Relaxed structures: amorphous Fe54B20Co18Ta8

A learned potential made each cell by melting and quenching, and DFT then relaxed it at 0 K.

A cell of the glass, with its volume free (20 B, 18 Co, 54 Fe and 8 Ta atoms), relaxed in r2SCAN:
100
Lattice="10.2745 0 0 0 10.2745 0 0 0 10.2745" pbc="T T T"
Co 4.029 6.097 0.045
Fe 10.268 6.967 0.004
Co 5.962 4.519 0.109
Fe 4.042 0.627 0.409
B 4.755 2.73 0.514
B 1.629 5.436 0.538
Co 6.304 7.103 0.469
Fe 6.18 9.716 0.731
Fe 2.258 7.625 0.8
Fe 10.191 0.825 0.851
B 1.928 1.251 0.912
Ta 8.554 3.601 0.986
Co 8.283 8.886 1.241
Fe 1.02 3.289 1.341
Co 7.953 1.167 1.491
Fe 8.362 6.423 1.486
Fe 4.438 4.142 1.929
B 5.039 6.121 1.905
Fe 0.232 8.435 1.963
Fe 3.324 2.121 2.107
Fe 2.199 9.844 2.09
Fe 5.749 1.832 2.162
Fe 2.856 5.72 2.176
Ta 4.473 8.422 2.168
Fe 0.371 5.699 2.314
B 9.611 2.099 2.466
Fe 6.572 4.899 2.678
B 8.681 4.77 2.817
Co 1.244 1.488 3.005
B 8.518 7.935 2.979
Fe 6.497 7.336 3.087
Fe 6.737 10.081 3.077
Ta 9.279 10.236 3.378
Fe 2.431 3.772 3.561
Fe 3.998 0.35 3.662
Fe 10.218 3.706 3.705
Ta 2.301 7.652 3.676
Ta 7.708 2.766 3.843
Co 4.502 5.816 4.013
Fe 4.883 3.198 4.086
Fe 10.035 7.465 4.239
B 5.831 1.26 4.329
Fe 8.19 5.947 4.298
Fe 1.266 9.781 4.464
B 6.381 4.73 4.745
Co 1.606 5.556 4.724
B 4.417 7.786 4.683
Co 7.781 8.507 4.767
Co 5.603 9.308 4.922
Co 10.105 1.684 5.178
Ta 2.543 1.695 5.372
B 1.215 3.634 5.417
Fe 7.545 0.711 5.467
Fe 6.147 6.958 5.652
Fe 3.372 4.133 5.787
Fe 3.177 9.265 5.775
Fe 9.595 9.366 5.825
Fe 9.818 4.94 5.886
B 5.234 5.085 6.005
Fe 5.959 3.022 6.208
Fe 3.647 6.591 6.347
Fe 5.265 0.776 6.426
Ta 1.08 7.44 6.382
Fe 8.396 2.779 6.555
Co 7.414 5.073 6.598
Fe 8.528 7.213 6.594
B 4.077 2.495 6.875
Fe 1.144 0.047 7.005
Fe 1.663 4.796 7.226
Fe 7.308 9.27 7.211
Co 9.126 0.722 7.335
Fe 0.534 2.691 7.287
Fe 4.897 8.597 7.278
B 7.13 1.364 7.72
B 2.764 2.989 7.893
B 9.121 4.153 7.918
Fe 4.318 4.758 7.971
Ta 3.299 0.596 8.066
Fe 9.909 6.061 8.063
Co 2.548 8.414 8.063
Fe 10.069 8.711 8.209
Co 6.012 6.649 8.312
Fe 6.957 3.6 8.415
B 3.97 6.934 8.389
Co 5.719 0.21 8.715
Co 4.73 2.576 8.794
Fe 2.046 6.326 8.915
B 10.245 0.432 9.012
Fe 9.001 2.295 9.092
B 6.255 8.609 9.105
Fe 1.456 1.981 9.34
Fe 8.153 7.823 9.305
Fe 8.021 5.483 9.363
Fe 8.128 10.265 9.432
Fe 0.287 4.373 9.601
Co 4.286 8.571 9.725
Fe 1.624 9.676 9.916
Fe 3.001 3.857 10.025
Fe 6.574 1.929 10.09
B 9.832 9.171 10.241

A cell of the glass, with its volume free (20 B, 18 Co, 54 Fe and 8 Ta atoms), relaxed in r2SCAN:
100
Lattice="10.2804 0 0 0 10.2804 0 0 0 10.2804" pbc="T T T"
Fe 4.309 4.117 0.051
B 2.489 2.936 0.158
B 1.194 8.325 0.297
Co 9.813 1.214 0.392
Fe 7.967 7.121 0.406
B 1.683 1.351 0.467
Fe 0.062 6.57 0.636
Co 3.054 9.301 0.556
Fe 5.46 2.109 0.713
Ta 2.992 6.604 0.808
B 6.362 8.751 0.926
Fe 9.629 9.16 1.055
Fe 6.777 4.002 1.239
Fe 5.795 6.096 1.416
Co 0.829 2.967 1.537
B 2.605 4.137 1.467
Co 7.521 0.341 1.697
B 10.054 4.638 1.666
Co 4.686 8.056 1.874
Fe 5.235 0.007 2.032
Co 1.136 0.314 2.111
Ta 3.34 1.875 2.137
Fe 8.594 2.719 2.173
B 9.2 7.532 2.206
B 9.422 0.814 2.323
Co 8.445 5.628 2.308
Fe 1.05 7.993 2.421
Fe 1.376 5.537 2.63
Fe 4.207 4.644 2.723
Fe 7.128 8.032 2.664
Fe 5.991 2.368 3.013
Fe 3.156 9.573 3.048
B 5.348 6.617 3.288
Fe 9.068 9.372 3.407
Co 6.405 4.661 3.487
B 6.656 9.984 3.505
Fe 3.172 7.055 3.643
Fe 2.137 3.552 3.662
Fe 9.917 4.038 3.746
Co 0.2 1.674 3.892
Co 7.912 1.195 4
B 7.769 3.28 4.165
Fe 5.16 8.471 4.25
B 8.3 5.051 4.297
Fe 9.407 7.064 4.263
Fe 4.916 0.704 4.414
Ta 1.057 9.465 4.511
Fe 2.509 1.306 4.594
B 1.113 5.058 4.743
Fe 7.058 6.692 4.665
B 9.369 0.458 5.119
Fe 4.874 5.686 5.074
Fe 7.286 9.024 5.24
Fe 1.365 7.057 5.257
Ta 4.102 3.265 5.371
Fe 3.382 9.397 5.61
Fe 6.442 2.269 5.663
Fe 9.075 2.603 5.662
Co 7.051 4.525 5.841
Fe 1.298 3.159 5.879
Fe 9.634 5.256 5.981
Fe 9.499 8.945 6.189
Co 3.536 7.15 6.34
B 5.291 8.544 6.334
Co 7.952 0.624 6.521
Fe 0.502 0.951 6.605
Fe 8.269 7.05 6.74
B 4.003 5.191 6.892
B 0.142 7.147 6.925
Fe 5.324 0.338 6.956
Fe 2.933 1.104 7.099
Ta 1.763 5.345 7.136
Fe 1.488 8.861 7.08
Fe 5.802 6.668 7.247
Fe 5.543 4.167 7.63
Co 9.969 3.562 7.662
Fe 6.937 8.928 7.679
Fe 7.668 2.69 7.806
Co 7.863 5.044 8.002
Fe 3.183 3.422 8.172
Ta 3.86 8.828 8.272
B 6.99 0.637 8.369
Fe 9.225 0.851 8.451
Co 5.38 2.05 8.483
Fe 9.903 5.903 8.592
B 7.445 7.101 8.659
Co 3.883 6.009 8.755
Ta 9.686 8.396 8.801
Fe 1.103 2.306 8.907
Fe 1.777 7.291 8.857
Fe 1.365 10.093 9.262
Fe 3.42 1.217 9.53
B 6.526 3.512 9.492
Fe 6.249 5.528 9.528
Co 5.638 7.761 9.663
Fe 5.49 10.23 9.824
Fe 1.442 4.732 9.915
Fe 7.732 9.508 9.887
Ta 8.997 3.864 10.03
Fe 7.524 1.74 10.054

A cell of the glass, with its volume free (20 B, 18 Co, 54 Fe and 8 Ta atoms), relaxed in r2SCAN:
100
Lattice="10.2887 0 0 0 10.2887 0 0 0 10.2887" pbc="T T T"
Co 9.461 2.734 0.053
Co 3.914 6.851 0.136
Fe 9.56 8 0.063
B 7.432 1.615 0.294
Fe 10.073 5.519 0.253
Fe 7.576 4.076 0.643
Co 9.09 0.311 0.786
Fe 6.086 7.785 0.806
Ta 3.61 9.237 0.805
Fe 5.553 2.656 1.22
Fe 1.208 3.789 1.214
Fe 0.784 1.314 1.358
Co 3.039 2.158 1.359
Fe 3.726 4.697 1.634
Fe 1.943 6.621 1.563
Fe 0.925 9.061 1.599
Fe 6.668 0.099 1.788
B 9.398 4.022 1.753
Fe 5.934 5.528 1.788
Fe 8.249 6.204 1.821
B 10.136 7.131 1.874
Co 8.074 2.201 2.125
B 2.393 0.303 2.192
Fe 8.585 8.585 2.182
Fe 4.261 7.357 2.52
Fe 4.391 0.9 2.935
B 3.933 2.991 2.933
Co 0.232 5.376 2.927
Fe 6.576 7.8 3.093
B 6.352 1.649 3.162
Fe 10.247 2.835 3.357
Co 2.111 3.923 3.413
Ta 9.622 0.185 3.524
Co 5.848 3.665 3.452
Fe 8.317 4.294 3.455
Fe 2.746 8.936 3.513
Co 1.912 1.468 3.732
B 6.931 5.785 3.665
Fe 0.483 7.959 3.652
B 3.939 4.5 3.876
Fe 2.537 6.287 3.879
Fe 8.826 6.621 4.099
Fe 6.397 9.98 4.081
B 4.866 8.583 4.295
B 8.266 8.754 4.292
Fe 7.91 2.076 4.441
Fe 5.045 6.049 4.4
Fe 3.69 2.698 5.048
Co 3.726 0.166 5.15
B 9.244 3.334 5.248
B 1.791 7.888 5.191
Co 5.798 1.685 5.293
Fe 1.369 9.901 5.339
Co 1.048 3.583 5.533
Fe 7.081 4.583 5.451
Fe 10.183 1.504 5.613
Co 0.958 6.048 5.583
Ta 6.799 7.49 5.595
B 2.075 1.598 5.729
Co 3.231 4.957 5.877
Fe 3.752 7.687 5.856
Ta 9.709 8.094 6.031
Ta 7.884 0.1 6.119
Fe 9.289 5.054 6.291
Fe 5.469 9.426 6.307
Co 7.916 2.714 6.811
Fe 5.248 5.709 6.846
Fe 5.167 3.355 6.992
Fe 2.635 2.878 7.337
Fe 1.72 8.259 7.272
Co 10.097 10.222 7.447
Fe 2 0.611 7.522
Ta 4.648 1.006 7.629
B 6.905 4.331 7.568
Fe 7.495 6.27 7.604
Fe 1.295 4.95 7.74
Fe 10.175 2.637 7.783
B 3.683 4.524 7.933
Fe 8.198 8.55 8.043
Fe 3.359 6.547 8.097
B 6.604 10.029 8.121
Fe 9.826 6.521 8.255
Ta 5.612 7.971 8.445
B 0.03 8.488 8.437
Fe 3.387 9.172 8.582
Fe 8.126 1.024 8.663
Co 8.668 4.398 8.698
Fe 6.577 2.76 8.988
B 10.148 1.08 9.332
B 9.424 9.756 9.27
B 0.498 3.941 9.385
Ta 5.488 5.063 9.435
Fe 1.662 2.154 9.486
Fe 4.068 2.817 9.485
Fe 1.597 7.333 9.566
Fe 1.263 9.821 9.643
Fe 2.524 4.773 9.783
Co 7.699 6.546 9.888
Fe 5.484 0.58 9.954
Fe 7.385 9.372 10.041

A cell of the glass, with its volume free (20 B, 18 Co, 54 Fe and 8 Ta atoms), relaxed in r2SCAN:
100
Lattice="10.3002 0 0 0 10.3002 0 0 0 10.3002" pbc="T T T"
Fe 10.224 2.72 0.205
Fe 2.729 4.133 0.192
B 8.552 7.337 0.281
Fe 7.826 2.978 0.409
Ta 6.897 5.673 0.437
Fe 0.369 7.45 0.376
B 1.834 8.823 0.447
Fe 4.292 1.355 0.483
Co 2.017 1.934 0.63
Co 5.374 3.441 0.564
Fe 4.951 7.559 0.693
Fe 6.991 8.803 0.681
Fe 0.436 10.278 0.825
Fe 2.684 6.772 0.97
Co 0.885 5.225 1.134
Fe 8.521 0.721 1.253
Co 3.428 9.419 1.344
B 5.532 10.208 1.395
Fe 4.643 5.351 1.532
Fe 8.995 8.679 1.896
Fe 6.253 1.858 2.117
Fe 9.427 4.054 2.058
Co 9.08 6.367 2.143
B 0.041 1.782 2.156
Fe 3.666 2.966 2.385
B 5.161 8.851 2.453
Fe 7.068 4.464 2.555
Fe 1.914 0.859 2.696
Co 2.589 5.003 2.665
Ta 1.118 8.45 2.791
Fe 3.731 7.233 3.112
Fe 4.379 0.699 3.174
Ta 6.509 7.041 3.205
B 3.137 9.268 3.346
Ta 7.08 9.896 3.295
Fe 9.878 0.091 3.461
Fe 1.166 3.282 3.496
Ta 8.438 2.339 3.583
B 6.04 3.158 3.664
Fe 0.763 6.07 3.702
Fe 4.845 5.02 3.772
B 2.721 1.875 4.225
Fe 8.839 8.066 4.296
Ta 8.825 5.38 4.542
Fe 4.68 9.051 4.609
Fe 4.342 3 4.711
Fe 6.453 1.436 4.865
Co 2.28 10.283 4.899
Fe 2.696 5.341 5.023
Fe 0.446 1.606 5.141
Fe 6.621 4.432 5.227
Fe 2.508 7.872 5.168
B 7.114 6.736 5.452
Co 0.352 9.041 5.541
Fe 4.849 6.789 5.56
Fe 4.289 0.815 5.817
Fe 8.679 3.001 5.955
Fe 6.459 8.709 5.971
Ta 8.621 0.137 6.122
Fe 2.611 2.629 6.221
Ta 0.612 4.122 6.301
Fe 0.427 6.76 6.284
Fe 8.498 7.788 6.635
B 6.294 0.544 6.662
Fe 5.649 2.722 6.722
Fe 4.253 4.624 6.836
B 1.66 8.36 7.132
Co 1.141 0.504 7.238
B 9.898 1.894 7.207
B 7.362 3.872 7.172
Fe 2.754 6.463 7.241
Co 3.419 9.351 7.188
Fe 8.7 5.469 7.314
Fe 6.333 5.774 7.303
B 3.046 1.166 7.581
Fe 7.507 1.843 7.914
Co 4.962 7.623 7.901
Fe 5.023 0.929 8.233
B 8.915 9.118 8.19
Co 6.974 9.722 8.236
B 2.602 4.536 8.293
Fe 1.432 2.677 8.399
B 1.139 7.165 8.391
Fe 9.173 3.442 8.454
Co 0.661 5.17 8.565
Fe 3.858 2.907 8.735
Co 9.461 7.224 8.686
Fe 6.233 3.805 8.837
Fe 7.068 7.511 8.922
Fe 0.67 9.176 8.852
Co 9.193 0.656 8.985
Fe 2.924 8.015 9.241
Fe 4.411 5.626 9.275
Fe 2.683 0.234 9.379
B 0.781 1.025 9.408
B 2.262 6.022 9.36
Co 4.984 9.423 9.63
B 9.044 9.014 10.034
Co 6.619 1.001 10.089
Co 9.208 5.253 10.101
